Relaxed point defects in Ti5Sn3 (P63/mcm)

Each is one defect in a periodic cell, named by the atoms that it adds and removes. Nearby atoms may have rearranged, and its site needn't be the most stable one. Unless it was free, the lattice is the bulk crystal's, which may come from another functional.

Sb in place of one Sn atom (SbSn17Ti30, net moment 0.1 μB), relaxed in r2SCAN:
48
Lattice="8.0397 0 -5.4249 -4.0198 6.9625 -5.4249 4.0198 6.9625 5.4249" pbc="T T T"
Sn 6.468 2.728 -6.785
Ti 4.996 5.261 -6.786
Sn -0.894 6.963 -6.811
Ti 2.031 6.963 -6.764
Ti 4.996 8.664 -6.786
Sn 6.468 11.197 -6.785
Ti 4.021 2.323 -5.428
Ti 0.002 4.662 -5.418
Ti 0.002 9.263 -5.418
Ti 7.061 1.693 -4.072
Sn 1.57 2.727 -4.069
Sn 5.597 4.237 -4.072
Ti 3.043 5.256 -4.067
Ti -2.031 6.963 -4.07
Sb 0.898 6.963 -4.067
Ti 5.972 6.963 -4.053
Sn 8.912 6.963 -4.069
Ti 3.043 8.669 -4.067
Sn 5.597 9.688 -4.072
Sn 1.57 11.198 -4.069
Ti 7.061 12.232 -4.072
Ti 4.02 2.323 -2.716
Ti 8.04 4.64 -2.706
Ti 0.006 4.66 -2.714
Ti 0.006 9.265 -2.714
Ti 8.04 9.286 -2.706
Ti 4.02 11.602 -2.716
Ti 0.976 1.702 -1.351
Sn 6.464 2.723 -1.357
Sn 2.454 4.236 -1.35
Ti 5.003 5.268 -1.357
Ti 2.035 6.963 -1.372
Sn 7.171 6.963 -1.356
Ti 10.108 6.963 -1.353
Ti 5.003 8.657 -1.357
Sn 2.454 9.689 -1.35
Sn 6.464 11.202 -1.357
Ti 0.976 12.223 -1.351
Sn -0.894 6.963 -1.329
Ti 0.004 4.64 -0.005
Ti 8.04 4.64 -0.003
Ti 0.004 9.285 -0.005
Ti 5.971 6.963 1.338
Sn 1.573 2.725 1.359
Ti 3.041 5.267 1.358
Sn 8.912 6.963 1.358
Ti 3.041 8.658 1.358
Sn 1.573 11.2 1.359
